Relaxed structures from a DFT study of the aqueous equilibrium [Al(H2O)6]³⁺ + H2NSO3⁻ ⇌ [Al(H2NSO3)(H2O)5]²⁺ + H2O; ligand, in any protonation state: sulfamate

They can include metastable forms and fragments. Learned potentials proposed many of the starting structures.

A dissolved species (1 Al, 12 H, 1 N, 8 O and 1 S atoms, charge +2, singlet), relaxed in B3LYP-D4 in a continuum of water:
23
pbc="F F F"
Al 0.01 -0.417 0.642
O 1.154 0.112 -0.745
S 1.136 1.247 -1.734
N -0.206 0.884 -2.653
O 0.809 2.495 -1.068
O 2.335 1.223 -2.526
H -0.005 0.138 -3.328
H -0.543 1.715 -3.15
O -0.081 1.39 1.278
O 1.5 -0.671 1.816
O -1.167 -1.019 2.012
O 0.265 -2.225 0.071
O -1.515 -0.209 -0.499
H -0.864 1.691 1.769
H 0.155 2.088 0.623
H 1.668 -0.057 2.55
H 1.776 -1.56 2.098
H -0.886 -1.055 2.943
H -2.129 -0.881 1.996
H -0.397 -2.905 0.288
H 0.595 -2.411 -0.825
H -2.313 0.238 -0.168
H -1.298 0.19 -1.39

A dissolved species (1 Al, 12 H, 1 N, 8 O and 1 S atoms, charge +2, singlet), relaxed in B3LYP-D4 in a continuum of water:
23
pbc="F F F"
Al -0.612 -0.253 -0.36
O 0.903 0.968 -0.429
S 2.271 0.959 0.136
N 1.898 0.618 1.831
O 2.872 2.258 0.118
O 3.058 -0.17 -0.262
H 2.732 0.274 2.328
H 1.096 -0.148 1.78
O -1.117 0.617 -2.003
O 0.022 -0.975 1.153
O -2.211 -1.32 -0.533
O -1.632 1.09 0.585
O 0.284 -1.554 -1.47
H 1.546 1.461 2.307
H -2.04 0.594 -2.31
H -0.753 1.49 -2.231
H -0.566 -1.473 1.736
H -2.928 -1.223 0.116
H -2.131 -2.268 -0.738
H -2.369 1.572 0.174
H -1.858 0.943 1.519
H 0.568 -1.335 -2.373
H 0.964 -2.125 -1.075

A dissolved species (1 Al, 12 H, 1 N, 8 O and 1 S atoms, charge +2, singlet), relaxed in B3LYP-D4 in a continuum of water:
23
pbc="F F F"
Al -0.485 0.575 -0.102
O 0.046 -0.68 1.19
S 1.318 -1.44 1.45
N 1.451 -2.382 0.082
O 1.171 -2.248 2.63
O 2.463 -0.548 1.4
H 2.419 -2.689 -0.055
H 0.836 -3.202 0.131
O 0.182 -0.533 -1.519
O -1.149 1.747 1.253
O -2.208 -0.252 -0.112
O 1.202 1.464 0.053
O -1.069 1.791 -1.449
H 0.717 -1.311 -1.19
H -0.437 -0.868 -2.19
H -0.698 2.583 1.461
H -2.102 1.873 1.396
H -2.833 -0.099 -0.842
H -2.32 -1.17 0.187
H 1.925 0.969 0.507
H 1.585 1.914 -0.719
H -1.347 2.696 -1.227
H -0.669 1.811 -2.336

A dissolved species (1 Al, 12 H, 1 N, 8 O and 1 S atoms, charge +2, singlet), relaxed in B3LYP-D4 in a continuum of water:
23
pbc="F F F"
Al 0.727 -0.034 0.08
O -0.729 1.199 -0.371
S -2.106 0.924 -0.843
N -2.684 -0.086 0.477
O -2.133 0.038 -1.977
O -2.934 2.088 -0.858
H -2.923 0.486 1.301
H -1.802 -0.746 0.711
O 0.638 -0.649 -1.763
O 1.909 1.349 -0.542
O -0.43 -1.237 0.765
O 2.246 -1.188 0.342
O 0.85 0.801 1.809
H -3.512 -0.63 0.196
H -0.241 -0.663 -2.192
H 1.085 -1.481 -1.994
H 2.725 1.575 -0.062
H 2.107 1.403 -1.492
H -0.389 -2.145 0.434
H 2.208 -1.867 1.038
H 3.159 -0.856 0.306
H 1.502 1.484 2.041
H 0.728 0.235 2.591

A dissolved species with 12 outer waters (1 Al, 36 H, 1 N, 20 O and 1 S atoms, charge +2, singlet), relaxed in B3LYP-D4 in a continuum of water:
59
pbc="F F F"
Al 0.572 0.024 0.404
O 1.448 -1.413 1.322
S 2.725 -2.167 1.141
N 2.497 -2.925 -0.307
O 2.871 -3.124 2.222
O 3.852 -1.271 0.948
H 3.379 -3.289 -0.677
H 1.781 -3.677 -0.23
O 0.983 -0.799 -1.282
O 0.263 0.876 2.076
O -1.057 -0.904 0.619
O 2.266 0.954 0.333
O -0.245 1.439 -0.508
H 1.534 -1.619 -1.218
H 0.293 -0.932 -1.996
H 0.65 1.789 2.207
H -0.67 0.908 2.41
H -1.765 -0.877 -0.084
H -1.09 -1.799 1.067
H 3.062 0.41 0.506
H 2.452 1.507 -0.478
H -0.944 1.984 -0.046
H -0.469 1.453 -1.484
O -1.133 -3.276 1.784
H -0.566 -3.32 2.601
H -2.012 -3.587 2.048
O -2.218 2.773 0.65
H -2.083 3.701 0.895
H -2.365 2.284 1.492
O -1.037 1.719 -3.014
H -1.943 1.986 -2.728
H -0.518 2.528 -3.246
O 0.583 -3.45 3.864
H 0.539 -2.704 4.482
H 1.43 -3.331 3.386
O 1.26 3.313 2.424
H 0.627 3.98 2.112
H 2.029 3.416 1.84
O 0.748 3.729 -3.414
H 1.447 3.344 -2.839
H 0.524 4.577 -3.002
O -2.877 -0.82 -1.318
H -2.291 -1.021 -2.087
H -3.546 -1.522 -1.298
O -3.485 1.909 -1.737
H -3.404 0.941 -1.595
H -3.16 2.293 -0.896
O -0.873 -0.933 -3.156
H -0.73 -1.392 -3.997
H -0.902 0.038 -3.35
O -2.312 1.131 2.869
H -2.864 0.338 2.774
H -2.492 1.468 3.761
O 2.74 2.426 -1.853
H 3.44 3.073 -1.664
H 3.131 1.831 -2.514
O 0.342 -4.799 0.002
H -0.259 -4.299 0.603
H -0.153 -4.894 -0.825
